Relaxed structures from a DFT study of interstitial Ni at the As core of the 90° Shockley partial in GaAs (F-43m)

They can include metastable forms and reference structures, such as a clean host or a free molecule. Learned potentials proposed many of the starting structures, and made any amorphous part.

The defect in the dipole's cell (As288Ga288Ni, charge +2), relaxed in r2SCAN:
577
Lattice="19.6274 -19.6999 0.0151 21.968 19.6999 -0.0305 0 0 16.0337" pbc="T T T"
Ga 22.731 -15.989 0.012
As 15.695 -13.521 0.009
As 22.627 -13.537 0.007
Ga 18.012 -12.701 0.011
As 10.986 -10.258 0.02
As 17.974 -10.243 0.008
Ga 20.291 -9.429 0.006
As 20.32 -6.971 0.005
As 27.184 -7.002 -0.001
Ga 22.636 -6.151 0.001
Ga 29.485 -6.221 0.016
Ga 8.6 -6.133 0.016
Ga 15.7 -6.143 0.002
As 29.537 -3.776 0.004
As 8.509 -3.669 0.019
As 15.82 -3.685 -0.001
As 22.752 -3.691 -0.001
As 36.205 -3.75 0.009
Ga 3.818 -2.875 0.013
Ga 18.179 -2.869 0.002
As 18.514 -0.423 0.001
Ga 1.128 0.423 0.013
As 35.48 2.848 -0.017
As 21.142 2.876 -0.005
As 14.354 3.004 -0.003
Ga 30.623 3.615 0.028
Ga 23.478 3.709 -0.009
Ga 37.786 3.725 -0.019
Ga 16.644 3.76 -0.003
As 30.614 6.099 0.015
As 16.711 6.193 0.005
As 23.585 6.163 -0.004
Ga 19.006 7.001 -0.003
Ga 25.918 6.969 -0.002
Ga 32.952 6.952 -0.005
As 12.134 9.419 -0.012
As 19.023 9.448 0.002
As 25.952 9.431 -0.003
Ga 14.429 10.223 0.027
Ga 28.278 10.247 0.007
Ga 21.323 10.268 -0.007
As 21.283 12.724 -0.009
As 28.251 12.716 -0.007
Ga 16.675 13.5 0.001
Ga 23.588 13.54 -0.012
As 23.48 15.998 -0.021
Ga 18.843 16.811 -0.014
Ga 31.854 -3.046 0.145
As 3.478 -0.419 0.063
Ga 7.899 0.424 0.072
As 14.395 12.665 0.067
Ga 13.895 0.622 0.247
As 31.921 -0.627 0.389
Ga 11.623 0.619 1.335
Ni 32.96 0.766 1.797
Ga 12.175 -6.067 1.948
As 12.232 -3.579 1.864
As 34.812 -0.51 1.886
Ga 24.311 0.425 1.929
As 10.969 2.938 1.905
As 16.997 -16.81 2.013
Ga 19.298 -15.979 2.016
As 19.178 -13.528 2.013
As 26.049 -13.501 1.991
Ga 14.493 -12.733 2.017
Ga 21.479 -12.71 2.01
As 14.474 -10.255 2.01
As 21.438 -10.257 2.008
As 28.31 -10.253 1.991
Ga 30.619 -9.498 2.003
Ga 9.819 -9.406 2.028
Ga 16.807 -9.429 2.015
Ga 23.738 -9.435 2.008
As 30.604 -7.071 2.007
As 16.839 -6.962 2.019
As 23.756 -6.986 2.006
As 9.829 -6.912 2.016
Ga 19.174 -6.151 2.012
Ga 26.059 -6.187 2.002
As 5.027 -3.68 2.025
As 19.295 -3.69 2.016
As 26.136 -3.734 1.999
Ga 28.439 -2.968 2.007
Ga 35.074 -2.954 2.023
Ga 21.632 -2.859 2
Ga 14.668 -2.824 1.983
As 28.627 -0.498 1.987
As 21.953 -0.41 1.98
Ga 17.477 0.432 2.021
Ga 39.301 0.44 1.973
As 4.244 2.874 2.002
As 17.714 2.881 2.002
As 24.641 2.869 1.984
Ga 34.249 3.591 2.011
Ga 20.023 3.709 2
Ga 27.021 3.655 1.991
Ga 6.494 3.764 1.964
Ga 13.215 3.828 1.978
As 27.094 6.126 1.995
As 34.127 6.086 1.994
As 13.271 6.244 2.004
As 20.129 6.162 2.001
Ga 29.444 6.922 2.03
Ga 8.706 7.018 1.951
Ga 15.578 6.994 2.009
Ga 22.439 6.99 1.999
As 15.581 9.429 2.022
As 22.474 9.447 1.999
As 29.468 9.414 2.009
Ga 17.871 10.254 2.006
Ga 24.79 10.266 1.998
As 17.83 12.703 2.004
As 24.764 12.728 1.994
Ga 20.119 13.53 1.996
Ga 27.082 13.556 1.999
As 20.008 15.984 1.985
Ga 22.291 16.815 1.981
As 21.992 19.275 1.981
Ga 32.88 -6.251 2.107
Ga 7.346 -2.813 2.062
As 15.174 -0.404 2.064
Ga 4.646 0.43 2.061
As 31.775 2.773 2.084
As 32.826 -3.807 2.217
As 7.033 -0.355 2.202
Ga 30.844 0.245 2.554
As 11.757 -0.371 3.669
Ga 11.169 -2.771 3.919
Ga 35.835 0.435 3.925
Ga 9.861 3.814 3.937
As 9.85 6.24 3.949
As 20.447 -16.821 4.021
Ga 22.734 -15.986 4.019
As 15.697 -13.527 4.018
As 22.621 -13.54 4.015
Ga 18.014 -12.706 4.016
Ga 24.91 -12.717 4.009
As 10.983 -10.275 4.024
As 17.976 -10.251 4.015
As 24.864 -10.275 4.01
Ga 27.158 -9.48 4
Ga 13.305 -9.397 4.007
Ga 20.292 -9.436 4.013
As 20.32 -6.98 4.012
As 27.149 -7.049 4.007
As 13.321 -6.906 3.986
Ga 29.459 -6.341 4.011
Ga 22.631 -6.156 4.009
Ga 15.676 -6.116 4.021
Ga 8.672 -6.026 4.026
As 29.433 -3.927 4.006
As 22.738 -3.701 4.006
As 36.235 -3.742 4.021
As 15.768 -3.646 4.031
As 8.694 -3.513 4.029
Ga 3.792 -2.887 4.019
Ga 18.149 -2.852 4.016
Ga 25.051 -2.887 4.003
As 3.464 -0.429 4.019
As 25.275 -0.431 3.994
As 38.183 -0.419 3.963
Ga 1.141 0.428 4.001
Ga 20.849 0.429 4.012
Ga 27.559 0.398 3.962
As 28.151 2.805 4.024
As 14.292 2.885 3.964
As 21.15 2.876 4
As 35.475 2.872 4.023
As 7.579 2.993 3.989
Ga 16.589 3.7 4.003
Ga 23.488 3.704 3.991
Ga 37.793 3.721 3.992
As 30.61 6.05 4.049
As 16.685 6.151 4.011
As 23.596 6.164 3.996
Ga 32.947 6.929 4.006
Ga 12.142 7.027 4.006
Ga 18.986 6.973 4.004
Ga 25.929 6.98 3.994
As 19.012 9.425 4.004
As 12.132 9.451 4.009
As 25.972 9.45 3.996
Ga 14.439 10.214 4.029
Ga 21.312 10.255 4.003
Ga 28.304 10.284 4.003
As 21.274 12.71 3.999
As 28.307 12.771 3.996
Ga 16.689 13.505 4.014
Ga 23.577 13.529 3.995
As 23.461 15.986 3.988
Ga 18.863 16.823 3.988
As 18.495 -0.406 4.063
Ga 14.058 0.422 4.058
Ga 30.599 3.544 4.126
As 14.42 12.646 4.061
Ga 31.639 -3.049 4.25
Ga 8.056 0.609 4.264
As 31.077 -0.672 4.866
Ga 10.324 0.612 5.353
As 28.775 -0.651 5.804
As 34.808 -0.468 5.926
As 10.948 2.931 5.917
As 16.987 -16.818 6.032
Ga 19.291 -15.986 6.029
As 19.17 -13.534 6.025
As 26.048 -13.501 6.026
Ga 14.518 -12.699 6.02
Ga 21.474 -12.717 6.022
As 21.431 -10.265 6.02
As 28.31 -10.256 6.004
As 14.487 -10.233 6.009
Ga 30.613 -9.481 6.03
Ga 9.819 -9.41 6.027
Ga 16.817 -9.423 6.017
Ga 23.73 -9.446 6.012
As 30.605 -7.053 6.036
As 16.848 -6.963 6.012
As 23.744 -6.999 6.015
As 9.828 -6.916 6.027
Ga 19.179 -6.152 6.014
Ga 26.047 -6.216 6.014
Ga 12.171 -6.067 6.009
As 26.095 -3.773 6.016
As 5.006 -3.706 6.014
As 19.297 -3.695 6.011
As 12.223 -3.574 6.005
Ga 28.39 -3.056 5.998
Ga 21.631 -2.865 6.012
Ga 35.088 -2.931 6.016
Ga 7.316 -2.836 6.015
As 21.935 -0.415 6.021
Ga 4.492 0.433 6.044
Ga 24.247 0.443 6.011
Ga 39.31 0.432 5.969
As 4.24 2.885 6.011
As 17.697 2.871 6.01
As 24.613 2.882 6.005
Ga 13.238 3.732 5.974
Ga 20.017 3.697 6.003
Ga 26.977 3.695 5.998
Ga 34.268 3.698 6.04
Ga 6.504 3.764 6.02
As 13.261 6.174 5.993
As 20.124 6.155 6.007
As 27.078 6.154 6.006
As 34.164 6.155 6.012
Ga 29.43 6.946 6.026
Ga 8.711 7.009 5.969
Ga 15.559 6.974 6.014
Ga 22.438 6.979 6.001
As 15.575 9.414 6.03
As 22.471 9.437 6.004
As 29.462 9.429 6.01
Ga 17.871 10.234 6.008
Ga 24.788 10.252 6.001
As 17.839 12.68 6.005
As 24.755 12.714 5.997
Ga 20.122 13.53 6.004
Ga 27.072 13.535 5.994
As 20.014 15.986 5.995
Ga 22.298 16.821 5.995
As 22.021 19.284 5.985
Ga 32.903 -6.289 6.084
Ga 14.632 -2.794 6.058
As 6.786 -0.415 6.099
Ga 17.324 0.43 6.067
As 31.939 2.817 6.144
As 32.876 -3.857 6.156
As 14.927 -0.341 6.195
Ga 32.577 0.441 6.449
As 10.193 -0.399 7.675
Ga 10.826 -2.797 7.92
As 25.455 -0.423 7.94
Ga 27.838 0.415 7.902
Ga 35.932 0.38 7.903
Ga 9.876 3.781 7.934
As 20.45 -16.823 8.033
Ga 22.736 -15.987 8.032
As 15.686 -13.53 8.029
As 22.63 -13.534 8.026
Ga 18.006 -12.707 8.03
Ga 24.91 -12.675 8.019
As 10.982 -10.259 8.037
As 17.969 -10.248 8.026
As 24.88 -10.235 8.018
Ga 13.313 -9.421 8.016
Ga 20.287 -9.432 8.024
Ga 27.183 -9.438 8.009
As 20.316 -6.974 8.024
As 27.199 -6.992 8.017
As 13.35 -6.946 7.994
Ga 22.632 -6.154 8.02
Ga 29.505 -6.208 8.034
Ga 8.599 -6.132 8.031
Ga 15.697 -6.145 8.02
As 29.559 -3.753 8.026
As 36.231 -3.787 8.005
As 8.509 -3.668 8.035
As 15.817 -3.686 8.018
As 22.742 -3.693 8.02
Ga 3.82 -2.877 8.031
Ga 18.175 -2.87 8.022
Ga 25.059 -2.868 8.013
As 18.504 -0.423 8.023
As 38.24 -0.435 7.979
Ga 1.141 0.424 8.046
Ga 20.826 0.432 8.01
As 28.179 2.849 7.977
As 35.461 2.822 8.026
As 7.63 2.889 8.002
As 21.137 2.877 8.013
As 14.354 3.003 8.012
Ga 23.472 3.713 8.009
Ga 37.77 3.713 8.011
Ga 16.644 3.759 8.012
As 30.604 6.098 8.033
As 9.843 6.21 7.967
As 16.711 6.192 8.018
As 23.583 6.166 8.012
Ga 12.142 6.985 7.996
Ga 19.006 7 8.012
Ga 25.915 6.973 8.013
Ga 32.942 6.952 8.014
As 12.136 9.412 8.004
As 19.023 9.446 8.017
As 25.95 9.434 8.011
Ga 14.434 10.207 8.038
Ga 28.278 10.247 8.016
Ga 21.324 10.266 8.01
As 21.285 12.721 8.009
As 28.251 12.716 8.006
Ga 16.691 13.471 8.007
Ga 23.589 13.538 8.005
As 23.482 15.995 7.999
Ga 18.856 16.8 8.001
As 3.486 -0.42 8.088
Ga 7.901 0.423 8.087
Ga 30.587 3.614 8.081
As 14.408 12.643 8.075
Ga 31.873 -3.021 8.21
Ga 13.896 0.621 8.262
As 32.441 -0.633 8.721
Ga 11.623 0.619 9.35
As 34.72 -0.614 9.783
As 12.231 -3.576 9.881
As 28.753 -0.479 9.944
As 10.969 2.936 9.921
As 16.997 -16.816 10.032
Ga 19.299 -15.98 10.035
As 19.176 -13.53 10.03
As 26.048 -13.503 10.008
Ga 14.475 -12.746 10.033
Ga 21.479 -12.709 10.027
As 14.467 -10.263 10.027
As 21.439 -10.256 10.024
As 28.308 -10.258 10.008
Ga 30.617 -9.511 10.018
Ga 9.818 -9.399 10.043
Ga 16.8 -9.435 10.032
Ga 23.74 -9.432 10.024
As 30.605 -7.087 10.022
As 16.835 -6.966 10.037
As 23.763 -6.981 10.022
As 9.828 -6.907 10.032
Ga 19.171 -6.154 10.03
Ga 26.067 -6.177 10.016
Ga 12.174 -6.064 9.965
As 5.028 -3.682 10.043
As 19.291 -3.692 10.036
As 26.153 -3.72 10.011
Ga 35.109 -3.032 10.026
Ga 21.627 -2.858 10.021
Ga 28.457 -2.939 10.02
Ga 14.666 -2.823 10.002
As 21.948 -0.409 10.003
Ga 17.473 0.435 10.044
Ga 24.302 0.429 9.955
Ga 39.286 0.432 9.998
As 4.248 2.873 10.02
As 17.713 2.884 10.021
As 24.631 2.874 10.001
Ga 34.163 3.57 10.02
Ga 20.022 3.712 10.02
Ga 27.007 3.668 10.008
Ga 6.497 3.763 9.981
Ga 13.216 3.826 9.994
As 27.089 6.137 10.011
As 34.105 6.07 10.009
As 13.272 6.241 10.021
As 20.127 6.165 10.02
Ga 29.436 6.942 10.041
Ga 8.705 7.014 9.968
Ga 15.58 6.987 10.025
Ga 22.439 6.991 10.018
As 15.584 9.42 10.037
As 22.473 9.448 10.018
As 29.464 9.428 10.022
Ga 17.874 10.248 10.024
Ga 24.79 10.265 10.016
As 17.833 12.696 10.025
As 24.763 12.727 10.013
Ga 20.121 13.525 10.014
Ga 27.083 13.554 10.015
As 20.01 15.979 10.006
Ga 22.292 16.813 10.001
As 21.982 19.272 10.003
Ga 32.892 -6.312 10.12
Ga 7.347 -2.814 10.079
As 15.171 -0.403 10.084
Ga 4.652 0.429 10.082
As 31.707 2.768 10.126
As 32.859 -3.884 10.228
As 7.038 -0.357 10.219
Ga 31.001 0.397 10.394
As 11.754 -0.37 11.688
Ga 11.168 -2.77 11.937
As 38.091 -0.429 11.944
Ga 27.636 0.399 11.916
Ga 35.701 0.41 11.934
As 20.452 -16.823 12.035
Ga 22.737 -15.986 12.035
As 15.683 -13.541 12.031
As 22.622 -13.539 12.031
Ga 18.004 -12.715 12.031
Ga 24.91 -12.717 12.026
As 10.984 -10.264 12.04
As 17.972 -10.257 12.03
As 24.864 -10.274 12.025
Ga 27.158 -9.479 12.016
Ga 13.306 -9.393 12.022
Ga 20.29 -9.438 12.028
As 20.322 -6.981 12.027
As 27.152 -7.048 12.02
As 13.322 -6.903 12.002
Ga 29.462 -6.343 12.023
Ga 22.635 -6.153 12.023
Ga 15.677 -6.114 12.038
Ga 8.672 -6.025 12.043
As 29.45 -3.93 12.006
As 22.748 -3.697 12.019
As 15.768 -3.645 12.049
As 8.694 -3.513 12.047
Ga 3.792 -2.889 12.037
Ga 25.063 -2.876 12.012
Ga 18.148 -2.85 12.035
As 3.463 -0.431 12.037
As 25.332 -0.423 11.989
Ga 1.138 0.425 12.017
Ga 20.852 0.43 12.035
As 28.149 2.824 12.031
As 14.292 2.886 11.983
As 21.151 2.878 12.02
As 35.43 2.856 12.007
As 7.58 2.991 12.007
Ga 16.589 3.702 12.022
Ga 23.489 3.706 12.012
Ga 37.766 3.702 11.994
Ga 9.863 3.812 11.954
As 9.849 6.237 11.965
As 16.684 6.153 12.031
As 23.597 6.166 12.016
Ga 32.945 6.944 12.018
Ga 12.141 7.022 12.023
Ga 18.985 6.976 12.025
Ga 25.929 6.983 12.015
As 12.131 9.444 12.026
As 19.01 9.428 12.028
As 25.971 9.452 12.016
Ga 14.443 10.191 12.048
Ga 21.312 10.255 12.023
Ga 28.302 10.289 12.021
As 21.273 12.71 12.02
As 28.307 12.774 12.014
Ga 16.688 13.492 12.037
Ga 23.577 13.528 12.015
As 23.46 15.984 12.008
Ga 18.854 16.819 12.003
As 36.234 -3.757 12.055
As 18.496 -0.404 12.083
Ga 14.055 0.424 12.078
Ga 30.567 3.625 12.111
As 30.597 6.105 12.069
As 14.427 12.616 12.082
Ga 31.666 -3.065 12.217
Ga 8.058 0.608 12.281
As 31.134 -0.657 12.664
Ga 10.327 0.613 13.377
As 28.86 -0.636 13.759
As 10.949 2.932 13.935
As 16.98 -16.82 14.03
Ga 19.287 -15.989 14.035
As 19.168 -13.536 14.039
As 26.047 -13.502 14.042
Ga 14.519 -12.697 14.035
Ga 21.472 -12.718 14.037
As 21.432 -10.264 14.035
As 28.308 -10.259 14.02
As 14.489 -10.231 14.023
Ga 30.609 -9.484 14.045
Ga 9.821 -9.406 14.045
Ga 16.819 -9.421 14.032
Ga 23.732 -9.442 14.028
As 16.851 -6.961 14.028
As 23.749 -6.993 14.029
As 9.829 -6.913 14.045
Ga 26.053 -6.205 14.025
Ga 12.172 -6.065 14.026
Ga 19.183 -6.15 14.03
As 26.118 -3.759 14.022
As 5.006 -3.706 14.033
As 19.304 -3.692 14.026
As 12.224 -3.572 14.023
Ga 28.42 -3.04 13.995
Ga 21.64 -2.862 14.025
Ga 35.066 -2.926 14.038
Ga 7.317 -2.837 14.033
As 34.764 -0.463 13.986
As 21.964 -0.414 14.031
Ga 24.289 0.438 14.011
Ga 39.262 0.425 13.955
As 4.24 2.884 14.027
As 17.697 2.873 14.029
As 24.623 2.881 14.023
Ga 13.239 3.733 13.993
Ga 20.017 3.698 14.022
Ga 26.987 3.693 14.014
Ga 34.253 3.703 14.038
Ga 6.504 3.763 14.037
As 13.261 6.175 14.013
As 20.125 6.156 14.026
As 27.082 6.154 14.026
As 34.165 6.161 14.021
Ga 8.71 7.007 13.985
Ga 15.559 6.974 14.037
Ga 22.439 6.979 14.02
As 22.472 9.437 14.023
As 29.46 9.443 14.034
Ga 17.867 10.24 14.033
Ga 24.789 10.252 14.021
As 17.832 12.689 14.038
As 24.756 12.713 14.016
Ga 20.116 13.534 14.022
Ga 27.073 13.534 14.013
As 20.004 15.992 14.014
Ga 22.29 16.823 14.011
As 21.99 19.284 13.986
As 30.597 -7.058 14.052
Ga 32.898 -6.305 14.09
As 32.866 -3.88 14.143
Ga 14.633 -2.792 14.075
As 6.788 -0.415 14.117
Ga 4.493 0.433 14.058
Ga 17.324 0.431 14.085
As 31.922 2.846 14.099
Ga 29.426 6.966 14.053
As 15.574 9.414 14.057
As 14.927 -0.34 14.213
Ga 32.495 0.457 14.317
As 10.191 -0.4 15.696
Ga 10.826 -2.798 15.939
As 25.492 -0.424 15.95
Ga 27.896 0.414 15.891
As 20.444 -16.823 16.043
Ga 24.906 -12.679 16.035
As 24.875 -10.239 16.034
Ga 13.317 -9.419 16.032
Ga 27.177 -9.445 16.024
As 13.352 -6.945 16.01
Ga 25.073 -2.867 16.022
As 38.234 -0.426 15.99
Ga 20.839 0.43 16.017
Ga 35.923 0.404 15.952
As 28.21 2.849 15.994
As 7.63 2.89 16.02
Ga 9.875 3.783 15.952
As 9.843 6.212 15.984
Ga 12.142 6.99 16.014
